Relaxed structures from a DFT study of Se on C's site at the coherent twin boundary on (111) in C (Fd-3m)

They can include metastable forms and reference structures, such as a clean host or a free molecule. Learned potentials proposed many of the starting structures, and made any amorphous part.

A guest at one site (C431Se), relaxed in r2SCAN:
432
Lattice="7.5515 -4.3599 0 0 8.7197 0 0 0 37.0507" pbc="T T T"
C 6.275 -2.187 1.478
C 2.505 -0.007 1.482
C 5.02 -0.008 1.483
C 7.539 -0.02 1.47
C 1.247 2.171 1.482
C 3.764 2.172 1.485
C 6.279 2.167 1.481
C 2.504 4.35 1.483
C 5.017 4.353 1.481
C 7.539 4.352 1.487
C 1.245 6.526 1.478
C 3.754 6.537 1.471
C 7.539 -2.912 1.996
C 3.76 -0.731 1.995
C 6.278 -0.739 1.993
C 2.507 1.446 1.996
C 5.022 1.444 1.999
C 7.538 1.423 1.974
C 1.248 3.619 1.995
C 3.763 3.625 1.999
C 6.279 3.624 1.997
C 2.501 5.805 1.993
C 5.003 5.815 1.975
C 1.248 7.983 1.996
C 7.533 -2.902 3.537
C 3.76 -0.726 3.539
C 6.276 -0.736 3.536
C 2.509 1.447 3.537
C 5.023 1.444 3.543
C 7.54 1.408 3.494
C 1.252 3.617 3.539
C 3.763 3.626 3.544
C 6.276 3.622 3.535
C 2.501 5.801 3.536
C 4.991 5.823 3.496
C 1.254 7.973 3.537
C 6.236 -3.59 4.003
C 5.008 -1.446 4.048
C 6.278 0.704 4.048
C 1.253 5.058 4.047
C 3.75 5.084 4.049
C 0.01 7.193 4.001
C 7.541 -1.457 4.058
C 1.251 0.721 4.051
C 3.764 0.724 4.062
C 2.51 2.896 4.062
C 5.026 2.901 4.055
C 2.51 7.257 4.058
C 6.067 -3.428 5.459
C 0.066 6.964 5.455
C 7.543 -1.452 5.608
C 4.996 -1.415 5.613
C 3.779 0.733 5.618
C 6.274 0.68 5.603
C 1.334 0.769 5.585
C 2.526 2.905 5.618
C 5.048 2.913 5.599
C 1.273 5.033 5.613
C 3.726 5.092 5.604
C 2.514 7.257 5.607
C 6.245 -2.115 6.105
C 2.527 0 6.139
C 5.015 0.005 6.128
C 7.55 -0.018 6.13
C 6.302 2.115 6.102
C 1.264 2.187 6.139
C 3.785 2.184 6.132
C 2.513 4.34 6.128
C 4.983 4.398 6.103
C 1.292 6.464 6.103
C 3.76 6.546 6.13
Se 7.34 4.236 6.226
C 3.78 -2.169 7.684
C 6.295 -2.168 7.693
C 2.537 0.013 7.704
C 5.045 0.01 7.683
C 1.279 2.191 7.704
C 3.798 2.193 7.684
C 6.327 2.189 7.684
C 0.011 4.359 7.684
C 2.531 4.364 7.683
C 5.058 4.385 7.685
C 1.269 6.536 7.692
C 0.096 0.058 8.011
C 5.044 -2.891 8.209
C 3.792 -0.715 8.209
C 6.302 -0.719 8.206
C 2.539 1.466 8.215
C 5.056 1.465 8.203
C 1.277 3.642 8.209
C 3.797 3.646 8.203
C 0.018 5.814 8.209
C 2.528 5.818 8.205
C 1.312 -0.714 8.294
C 0.036 1.495 8.295
C 6.319 3.649 8.287
C 5.05 -2.897 9.786
C 1.3 -0.735 9.837
C 3.795 -0.718 9.783
C 6.305 -0.713 9.783
C 0.013 1.495 9.838
C 2.532 1.462 9.787
C 5.05 1.463 9.78
C 1.275 3.646 9.783
C 3.791 3.642 9.78
C 6.295 3.635 9.831
C 0.016 5.823 9.786
C 2.534 5.818 9.782
C 3.792 -2.172 10.3
C 6.301 -2.159 10.321
C 0.018 0.011 10.341
C 2.543 0.008 10.32
C 5.05 0.011 10.298
C 1.278 2.199 10.32
C 3.791 2.189 10.299
C 6.305 2.183 10.315
C 0.015 4.371 10.3
C 2.534 4.368 10.298
C 5.043 4.37 10.315
C 1.28 6.538 10.32
C 3.789 -2.172 11.844
C 5.048 0.009 11.843
C 3.791 2.189 11.843
C 0.013 4.368 11.844
C 2.532 4.368 11.843
C 6.3 -2.166 11.854
C 0.015 0.009 11.864
C 2.538 0.011 11.853
C 1.278 2.193 11.853
C 6.306 2.183 11.85
C 5.043 4.37 11.851
C 1.274 6.54 11.854
C 6.303 -3.623 12.365
C 2.532 -1.447 12.361
C 5.045 -1.443 12.362
C 1.276 0.737 12.367
C 3.792 0.736 12.361
C 6.306 0.733 12.36
C 0.013 2.917 12.361
C 2.533 2.916 12.361
C 5.047 2.914 12.36
C 1.272 5.091 12.362
C 3.787 5.095 12.36
C 0.014 7.271 12.365
C 6.303 -3.625 13.901
C 2.53 -1.447 13.9
C 5.044 -1.445 13.9
C 1.273 0.735 13.902
C 3.789 0.735 13.9
C 6.305 0.732 13.899
C 0.012 2.915 13.9
C 2.531 2.915 13.9
C 5.046 2.913 13.899
C 1.271 5.091 13.9
C 3.786 5.094 13.899
C 0.012 7.271 13.901
C 5.044 -2.899 14.413
C 1.27 -0.72 14.412
C 3.787 -0.719 14.413
C 6.304 -0.72 14.412
C 0.011 1.461 14.412
C 2.53 1.461 14.413
C 5.046 1.46 14.412
C 1.27 3.639 14.413
C 3.787 3.641 14.412
C 6.304 3.64 14.412
C 0.011 5.818 14.412
C 2.528 5.819 14.412
C 1.268 -0.721 15.95
C 0.01 1.459 15.95
C 6.302 3.639 15.95
C 5.043 -2.9 15.95
C 3.785 -0.721 15.95
C 6.302 -0.721 15.95
C 2.528 1.459 15.95
C 5.044 1.459 15.95
C 1.268 3.638 15.95
C 3.786 3.639 15.95
C 0.01 5.818 15.95
C 2.527 5.819 15.95
C 3.785 -2.174 16.463
C 6.302 -2.174 16.462
C 0.009 0.005 16.462
C 2.526 0.006 16.463
C 5.043 0.005 16.463
C 1.268 2.185 16.463
C 3.785 2.186 16.463
C 6.302 2.185 16.462
C 0.009 4.365 16.463
C 2.526 4.365 16.463
C 5.043 4.365 16.462
C 1.268 6.545 16.462
C 3.783 -2.176 18
C 6.3 -2.176 18
C 0.007 0.004 18
C 2.525 0.004 18
C 5.042 0.004 18
C 1.266 2.184 18
C 3.783 2.184 18
C 6.301 2.184 18
C 0.007 4.364 18
C 2.525 4.364 18
C 5.042 4.364 18
C 1.266 6.544 18
C 6.3 -3.629 18.513
C 2.524 -1.449 18.513
C 5.041 -1.449 18.513
C 1.266 0.731 18.513
C 3.783 0.731 18.513
C 6.3 0.731 18.513
C 0.007 2.91 18.513
C 2.524 2.911 18.513
C 5.041 2.911 18.513
C 1.266 5.09 18.513
C 3.783 5.091 18.513
C 0.007 7.27 18.513
C 6.298 -3.63 20.05
C 2.522 -1.45 20.05
C 5.04 -1.45 20.05
C 1.264 0.73 20.05
C 3.781 0.73 20.05
C 6.298 0.73 20.05
C 0.005 2.909 20.05
C 2.523 2.909 20.05
C 5.04 2.91 20.05
C 1.264 5.089 20.05
C 3.781 5.089 20.05
C 0.005 7.269 20.05
C 5.039 -2.904 20.563
C 1.263 -0.724 20.563
C 3.781 -0.724 20.563
C 6.298 -0.724 20.563
C 0.005 1.456 20.563
C 2.522 1.456 20.563
C 5.039 1.456 20.563
C 1.263 3.636 20.563
C 3.781 3.636 20.563
C 6.298 3.636 20.563
C 0.005 5.816 20.563
C 2.522 5.816 20.563
C 5.037 -2.905 22.101
C 1.262 -0.725 22.101
C 3.779 -0.725 22.101
C 6.296 -0.725 22.101
C 0.003 1.455 22.101
C 2.52 1.455 22.101
C 5.037 1.455 22.101
C 1.262 3.635 22.101
C 3.779 3.635 22.101
C 6.296 3.635 22.101
C 0.003 5.815 22.101
C 2.52 5.815 22.101
C 3.778 -2.179 22.613
C 6.296 -2.179 22.613
C 0.003 0.001 22.613
C 2.52 0.001 22.613
C 5.037 0.001 22.613
C 1.261 2.181 22.613
C 3.778 2.181 22.613
C 6.296 2.181 22.613
C 0.003 4.361 22.613
C 2.52 4.361 22.613
C 5.037 4.361 22.613
C 1.261 6.541 22.613
C 3.777 -2.18 24.151
C 6.294 -2.18 24.151
C 0.001 0 24.151
C 2.518 0 24.151
C 5.035 0 24.151
C 1.26 2.18 24.151
C 3.777 2.18 24.151
C 6.294 2.18 24.151
C 0.001 4.36 24.151
C 2.518 4.36 24.151
C 5.035 4.36 24.151
C 1.26 6.54 24.151
C 6.293 -3.633 24.663
C 2.518 -1.453 24.663
C 5.035 -1.453 24.663
C 1.259 0.726 24.663
C 3.776 0.726 24.663
C 6.293 0.726 24.663
C 0 2.906 24.663
C 2.518 2.906 24.663
C 5.035 2.906 24.663
C 1.259 5.086 24.663
C 3.776 5.086 24.663
C 0 7.266 24.663
C 5.033 -1.455 26.2
C 7.55 -1.455 26.2
C 1.257 0.725 26.2
C 3.775 0.725 26.2
C 6.292 0.725 26.2
C 2.516 2.905 26.2
C 5.033 2.905 26.2
C 7.55 2.905 26.2
C 1.257 5.085 26.2
C 3.775 5.085 26.2
C 6.292 5.085 26.2
C 2.516 7.265 26.2
C 7.55 -2.908 26.716
C 3.774 -0.728 26.716
C 6.291 -0.728 26.716
C 2.515 1.452 26.716
C 5.033 1.452 26.716
C 7.55 1.452 26.716
C 1.257 3.632 26.716
C 3.774 3.632 26.716
C 6.291 3.632 26.716
C 2.515 5.812 26.716
C 5.033 5.812 26.716
C 1.257 7.991 26.716
C 7.548 -2.909 28.277
C 3.772 -0.729 28.277
C 6.289 -0.729 28.277
C 2.513 1.45 28.277
C 5.031 1.45 28.277
C 7.548 1.45 28.277
C 1.255 3.63 28.277
C 3.772 3.63 28.277
C 6.289 3.63 28.277
C 2.514 5.81 28.277
C 5.031 5.81 28.277
C 1.255 7.99 28.277
C 5.03 -1.456 28.793
C 7.547 -1.456 28.793
C 1.254 0.723 28.793
C 3.772 0.724 28.793
C 6.289 0.724 28.793
C 2.513 2.903 28.793
C 5.03 2.903 28.794
C 7.547 2.903 28.793
C 1.254 5.083 28.793
C 3.772 5.083 28.793
C 6.289 5.083 28.793
C 2.513 7.263 28.793
C 5.028 -1.457 30.33
C 7.546 -1.458 30.33
C 1.253 0.722 30.33
C 3.77 0.722 30.33
C 6.287 0.722 30.33
C 2.511 2.902 30.33
C 5.028 2.902 30.33
C 7.546 2.902 30.33
C 1.253 5.082 30.33
C 3.77 5.082 30.33
C 6.287 5.082 30.33
C 2.511 7.262 30.33
C 6.287 -2.185 30.842
C 2.511 -0.004 30.842
C 5.028 -0.004 30.842
C 7.545 -0.005 30.843
C 1.252 2.175 30.842
C 3.769 2.175 30.843
C 6.287 2.175 30.843
C 2.511 4.355 30.842
C 5.028 4.355 30.843
C 7.545 4.355 30.842
C 1.252 6.535 30.842
C 3.769 6.535 30.843
C 6.285 -2.186 32.38
C 2.509 -0.005 32.38
C 5.026 -0.006 32.38
C 7.544 -0.006 32.38
C 1.251 2.174 32.38
C 3.768 2.174 32.38
C 6.285 2.174 32.38
C 2.509 4.354 32.38
C 5.026 4.354 32.38
C 7.543 4.354 32.38
C 1.25 6.534 32.38
C 3.768 6.534 32.38
C 7.543 -2.913 32.892
C 3.767 -0.732 32.892
C 6.284 -0.733 32.892
C 2.509 1.447 32.893
C 5.026 1.447 32.893
C 7.543 1.447 32.893
C 1.25 3.627 32.892
C 3.767 3.627 32.893
C 6.284 3.627 32.893
C 2.509 5.807 32.892
C 5.026 5.807 32.893
C 1.25 7.987 32.892
C 7.541 -2.914 34.43
C 3.765 -0.733 34.43
C 6.283 -0.734 34.43
C 2.507 1.446 34.431
C 5.024 1.446 34.43
C 7.541 1.446 34.431
C 1.249 3.626 34.43
C 3.766 3.626 34.43
C 6.283 3.626 34.431
C 2.507 5.806 34.43
C 5.024 5.806 34.431
C 1.248 7.986 34.43
C 5.024 -1.46 34.942
C 7.541 -1.462 34.941
C 1.248 0.719 34.943
C 3.765 0.72 34.943
C 6.282 0.719 34.943
C 2.507 2.899 34.943
C 5.024 2.899 34.943
C 7.541 2.9 34.943
C 1.248 5.079 34.942
C 3.765 5.079 34.943
C 6.282 5.079 34.943
C 2.505 7.26 34.941
C 5.021 -1.46 36.48
C 7.54 -1.464 36.477
C 1.247 0.719 36.482
C 3.764 0.719 36.482
C 6.281 0.717 36.48
C 2.506 2.898 36.482
C 5.022 2.898 36.481
C 7.539 2.898 36.482
C 1.247 5.077 36.48
C 3.762 5.079 36.48
C 6.281 5.078 36.482
C 2.503 7.26 36.477
C 6.28 -2.188 36.992
C 2.505 -0.007 36.993
C 5.022 -0.008 36.994
C 7.54 -0.015 36.988
C 1.247 2.171 36.993
C 3.764 2.172 36.995
C 6.28 2.171 36.994
C 2.505 4.351 36.994
C 5.021 4.351 36.994
C 7.54 4.352 36.997
C 1.246 6.531 36.992
C 3.758 6.535 36.988

A guest at one site (C431Se), relaxed in r2SCAN:
432
Lattice="7.5515 -4.3599 0 0 8.7197 0 0 0 37.0507" pbc="T T T"
C 3.768 -2.16 1.472
C 6.291 -2.162 1.482
C 0.002 0.014 1.488
C 2.522 0.018 1.479
C 5.037 0.016 1.484
C 1.263 2.198 1.482
C 3.787 2.2 1.471
C 6.296 2.194 1.483
C 0.002 4.373 1.486
C 2.518 4.376 1.484
C 5.033 4.378 1.479
C 1.259 6.554 1.483
C 5.018 -2.881 1.976
C 1.263 -0.713 1.997
C 3.775 -0.709 1.994
C 6.294 -0.712 2.001
C 0.001 1.469 1.998
C 2.538 1.48 1.974
C 5.041 1.469 1.996
C 1.261 3.648 2
C 6.292 3.647 1.998
C 3.78 3.651 1.994
C 0.002 5.825 1.997
C 2.513 5.829 1.996
C 5.004 -2.875 3.498
C 1.274 -0.714 3.538
C 3.779 -0.707 3.537
C 6.293 -0.713 3.545
C 0.002 1.473 3.536
C 2.551 1.486 3.495
C 5.045 1.466 3.54
C 1.261 3.647 3.544
C 6.281 3.646 3.539
C 3.776 3.652 3.537
C 0.002 5.822 3.538
C 2.509 5.826 3.54
C 3.798 0.745 4.048
C 1.328 0.754 4.001
C 2.53 2.93 4.049
C 3.757 5.105 4.049
C 6.228 5.114 4.004
C 2.522 -1.443 4.059
C 5.024 -1.43 4.05
C 6.299 0.738 4.063
C 0.001 2.916 4.057
C 5.033 2.917 4.059
C 1.256 5.098 4.063
C 0.002 7.275 4.052
C 1.555 0.821 5.454
C 6.004 5.179 5.462
C 2.524 -1.447 5.608
C 5.005 -1.414 5.605
C 3.829 0.74 5.614
C 6.299 0.72 5.619
C 0.001 2.891 5.601
C 2.549 2.946 5.604
C 5.03 2.913 5.609
C 1.255 5.079 5.619
C 3.724 5.1 5.615
C 0.002 7.179 5.586
C 3.762 -2.17 6.132
C 6.234 -2.156 6.105
C 2.599 0.009 6.104
C 5.05 0.013 6.129
C 1.32 2.204 6.103
C 3.79 2.189 6.131
C 6.289 2.171 6.14
C 0.001 4.349 6.133
C 2.504 4.373 6.129
C 4.954 4.368 6.107
C 1.264 6.53 6.14
Se 0.003 0.244 6.227
C 6.283 -2.214 7.686
C 2.524 -0.008 7.692
C 5.037 -0.015 7.684
C 1.267 2.145 7.685
C 3.782 2.17 7.685
C 6.293 2.156 7.706
C 0 4.333 7.685
C 2.513 4.345 7.684
C 5.024 4.351 7.694
C 1.257 6.516 7.705
C 3.768 6.53 7.686
C 7.547 4.247 8.012
C 6.292 -0.752 8.204
C 3.776 -0.739 8.206
C 2.525 1.436 8.21
C 5.035 1.433 8.21
C 7.551 1.427 8.216
C 1.258 3.608 8.204
C 3.773 3.621 8.207
C 2.515 5.793 8.21
C 5.025 5.796 8.211
C 7.55 -2.938 8.288
C 6.273 3.58 8.296
C 1.273 7.94 8.295
C 7.55 -2.91 9.832
C 3.779 -0.744 9.783
C 6.292 -0.745 9.781
C 2.516 1.434 9.787
C 5.031 1.432 9.785
C 7.55 1.435 9.788
C 1.257 3.615 9.781
C 3.77 3.615 9.784
C 6.262 3.6 9.839
C 2.519 5.792 9.784
C 5.033 5.794 9.787
C 1.286 7.961 9.838
C 6.288 -2.193 10.316
C 2.529 -0.018 10.321
C 5.034 -0.019 10.299
C 7.55 -0.019 10.3
C 1.261 2.167 10.316
C 3.773 2.161 10.301
C 6.285 2.153 10.321
C 2.515 4.341 10.299
C 5.02 4.342 10.322
C 7.55 4.338 10.342
C 1.264 6.513 10.321
C 3.776 6.521 10.301
C 5.034 -0.017 11.845
C 7.551 -0.018 11.844
C 3.775 2.164 11.845
C 2.515 4.343 11.845
C 3.774 6.524 11.845
C 6.287 -2.193 11.852
C 2.524 -0.014 11.855
C 1.262 2.166 11.852
C 6.291 2.156 11.855
C 5.025 4.346 11.855
C 7.55 4.341 11.865
C 1.259 6.516 11.854
C 5.032 -1.468 12.362
C 7.551 -1.469 12.361
C 1.261 0.712 12.366
C 3.778 0.712 12.363
C 6.292 0.707 12.362
C 2.518 2.892 12.361
C 5.031 2.89 12.363
C 7.551 2.886 12.368
C 1.258 5.067 12.362
C 3.771 5.072 12.363
C 6.289 5.072 12.367
C 2.518 7.25 12.362
C 5.032 -1.467 13.9
C 7.551 -1.467 13.9
C 1.26 0.713 13.902
C 3.777 0.713 13.901
C 6.292 0.71 13.901
C 2.518 2.893 13.9
C 5.033 2.892 13.901
C 7.551 2.89 13.903
C 1.258 5.07 13.901
C 3.773 5.073 13.901
C 6.29 5.073 13.902
C 2.517 7.252 13.901
C 7.551 -2.92 14.413
C 3.775 -0.74 14.413
C 6.292 -0.741 14.413
C 2.518 1.44 14.414
C 5.034 1.439 14.414
C 7.551 1.437 14.414
C 1.258 3.619 14.413
C 3.775 3.62 14.413
C 6.292 3.619 14.413
C 2.516 5.799 14.414
C 5.032 5.8 14.414
C 1.258 7.979 14.413
C 3.775 -0.738 15.951
C 6.292 -0.739 15.951
C -0.001 1.442 15.951
C 2.517 1.442 15.951
C 5.034 1.441 15.951
C 1.258 3.621 15.951
C 3.775 3.622 15.951
C 6.292 3.621 15.951
C -0.001 5.8 15.952
C 2.516 5.801 15.951
C 5.033 5.802 15.951
C 1.258 7.981 15.951
C 6.292 -2.191 16.464
C 2.517 -0.011 16.464
C 5.034 -0.011 16.464
C 1.258 2.169 16.464
C 3.776 2.169 16.464
C 6.292 2.168 16.464
C -0.001 4.348 16.464
C 2.516 4.349 16.464
C 5.034 4.349 16.464
C 1.258 6.528 16.464
C 3.775 6.529 16.464
C -0.001 8.708 16.463
C 6.292 -2.189 18.001
C 2.517 -0.009 18.001
C 5.034 -0.009 18.001
C 1.258 2.171 18.001
C 3.775 2.171 18.001
C 6.293 2.171 18.001
C 0 4.35 18.001
C 2.517 4.351 18.001
C 5.034 4.351 18.001
C 1.258 6.53 18.001
C 3.775 6.531 18.001
C 0 8.71 18.001
C 5.034 -1.462 18.514
C 1.258 0.718 18.514
C 3.775 0.718 18.514
C 6.293 0.718 18.514
C 0 2.898 18.514
C 2.517 2.898 18.514
C 5.034 2.898 18.514
C 1.258 5.078 18.514
C 3.775 5.078 18.514
C 6.293 5.078 18.514
C 0 7.258 18.514
C 2.517 7.258 18.514
C 5.034 -1.46 20.052
C 1.258 0.72 20.051
C 3.776 0.72 20.052
C 6.293 0.72 20.052
C 0 2.9 20.052
C 2.517 2.9 20.052
C 5.034 2.9 20.052
C 1.258 5.08 20.052
C 3.776 5.08 20.052
C 6.293 5.08 20.051
C 0 7.26 20.052
C 2.517 7.26 20.052
C 3.776 -0.733 20.564
C 6.293 -0.733 20.564
C 0 1.447 20.564
C 2.517 1.447 20.564
C 5.034 1.447 20.564
C 1.258 3.627 20.564
C 3.776 3.627 20.564
C 6.293 3.627 20.564
C 0 5.807 20.564
C 2.517 5.807 20.564
C 5.034 5.807 20.564
C 1.258 7.987 20.564
C 3.776 -0.731 22.102
C 6.293 -0.731 22.102
C 0 1.449 22.102
C 2.517 1.449 22.102
C 5.034 1.449 22.102
C 1.259 3.629 22.102
C 3.776 3.629 22.102
C 6.293 3.629 22.102
C 0 5.809 22.102
C 2.517 5.809 22.102
C 5.034 5.809 22.102
C 1.259 7.989 22.102
C 6.293 -2.183 22.614
C 2.517 -0.004 22.614
C 5.034 -0.004 22.614
C 1.259 2.176 22.614
C 3.776 2.176 22.614
C 6.293 2.176 22.614
C 0 4.356 22.614
C 2.517 4.356 22.614
C 5.034 4.356 22.614
C 1.259 6.536 22.614
C 3.776 6.536 22.614
C 0 8.716 22.614
C 6.293 -2.181 24.152
C 2.517 -0.002 24.152
C 5.035 -0.002 24.152
C 1.259 2.178 24.152
C 3.776 2.178 24.152
C 6.293 2.178 24.152
C 0 4.358 24.152
C 2.517 4.358 24.152
C 5.035 4.358 24.152
C 1.259 6.538 24.152
C 3.776 6.538 24.152
C 0 8.718 24.152
C 6.293 -3.634 24.664
C 2.517 -1.454 24.664
C 5.035 -1.454 24.664
C 1.259 0.726 24.664
C 3.776 0.726 24.664
C 6.293 0.726 24.664
C 0 2.906 24.664
C 2.517 2.906 24.664
C 5.035 2.906 24.664
C 1.259 5.086 24.664
C 3.776 5.086 24.664
C 0 7.265 24.664
C 6.293 -3.632 26.201
C 2.518 -1.452 26.201
C 5.035 -1.452 26.201
C 1.259 0.728 26.201
C 3.776 0.728 26.201
C 6.293 0.728 26.201
C 0 2.908 26.201
C 2.518 2.908 26.201
C 5.035 2.908 26.201
C 1.259 5.088 26.201
C 3.776 5.088 26.201
C 0 7.267 26.201
C 5.035 -2.905 26.717
C 1.259 -0.725 26.717
C 3.776 -0.725 26.717
C 6.293 -0.725 26.717
C 0 1.455 26.717
C 2.518 1.455 26.717
C 5.035 1.455 26.717
C 1.259 3.635 26.717
C 3.776 3.635 26.717
C 6.293 3.635 26.717
C 0 5.815 26.717
C 2.518 5.815 26.717
C 5.035 -2.903 28.278
C 1.259 -0.723 28.279
C 3.776 -0.723 28.279
C 6.294 -0.723 28.279
C 0.001 1.457 28.279
C 2.518 1.457 28.278
C 5.035 1.457 28.279
C 1.259 3.637 28.279
C 3.776 3.637 28.279
C 6.294 3.637 28.279
C 0.001 5.817 28.279
C 2.518 5.817 28.279
C 6.294 -3.629 28.795
C 2.518 -1.449 28.795
C 5.035 -1.449 28.795
C 1.259 0.731 28.795
C 3.776 0.731 28.795
C 6.294 0.731 28.795
C 0.001 2.911 28.795
C 2.518 2.911 28.795
C 5.035 2.911 28.795
C 1.259 5.091 28.795
C 3.776 5.091 28.795
C 0.001 7.271 28.795
C 6.294 -3.627 30.331
C 2.518 -1.447 30.331
C 5.035 -1.447 30.331
C 1.259 0.733 30.331
C 3.777 0.733 30.331
C 6.294 0.733 30.331
C 0.001 2.913 30.331
C 2.518 2.913 30.331
C 5.035 2.913 30.331
C 1.259 5.093 30.331
C 3.777 5.093 30.331
C 0.001 7.273 30.331
C 3.777 -2.173 30.844
C 6.294 -2.173 30.844
C 0.001 0.007 30.843
C 2.518 0.007 30.844
C 5.035 0.007 30.843
C 1.259 2.187 30.844
C 3.777 2.187 30.844
C 6.294 2.187 30.844
C 0.001 4.367 30.844
C 2.518 4.367 30.843
C 5.035 4.367 30.844
C 1.259 6.547 30.844
C 3.777 -2.171 32.381
C 6.294 -2.171 32.381
C 0.001 0.009 32.381
C 2.518 0.009 32.381
C 5.035 0.009 32.381
C 1.26 2.189 32.381
C 3.777 2.189 32.381
C 6.294 2.189 32.381
C 0.001 4.369 32.381
C 2.518 4.369 32.381
C 5.036 4.369 32.381
C 1.259 6.549 32.381
C 5.035 -2.897 32.894
C 1.259 -0.717 32.893
C 3.777 -0.717 32.893
C 6.294 -0.717 32.894
C 0.001 1.463 32.894
C 2.518 1.463 32.894
C 5.036 1.463 32.893
C 1.26 3.643 32.894
C 3.777 3.643 32.893
C 6.294 3.643 32.893
C 0.001 5.823 32.894
C 2.518 5.823 32.893
C 5.036 -2.895 34.432
C 1.259 -0.715 34.431
C 3.777 -0.715 34.431
C 6.294 -0.715 34.432
C 0.001 1.465 34.432
C 2.518 1.465 34.432
C 5.036 1.465 34.431
C 1.26 3.645 34.432
C 3.777 3.645 34.431
C 6.295 3.645 34.431
C 0.001 5.825 34.432
C 2.518 5.825 34.431
C 6.295 -3.621 34.944
C 2.517 -1.441 34.942
C 5.035 -1.441 34.944
C 1.259 0.739 34.945
C 3.778 0.739 34.943
C 6.295 0.739 34.944
C 0.001 2.919 34.944
C 2.519 2.919 34.944
C 5.037 2.919 34.942
C 1.26 5.098 34.944
C 3.777 5.099 34.943
C 0.001 7.279 34.944
C 6.295 -3.619 36.483
C 2.516 -1.439 36.478
C 5.035 -1.439 36.482
C 1.26 0.741 36.483
C 3.779 0.741 36.481
C 6.295 0.74 36.483
C 0.001 2.921 36.482
C 2.52 2.921 36.481
C 5.038 2.921 36.478
C 1.26 5.1 36.483
C 3.776 5.101 36.481
C 0.001 7.28 36.483
C 3.772 -2.163 36.989
C 6.294 -2.165 36.995
C 0.001 0.014 36.998
C 2.519 0.014 36.993
C 5.036 0.014 36.995
C 1.26 2.195 36.995
C 3.783 2.197 36.989
C 6.296 2.194 36.994
C 0.001 4.373 36.996
C 2.518 4.374 36.995
C 5.036 4.374 36.993
C 1.259 6.554 36.994
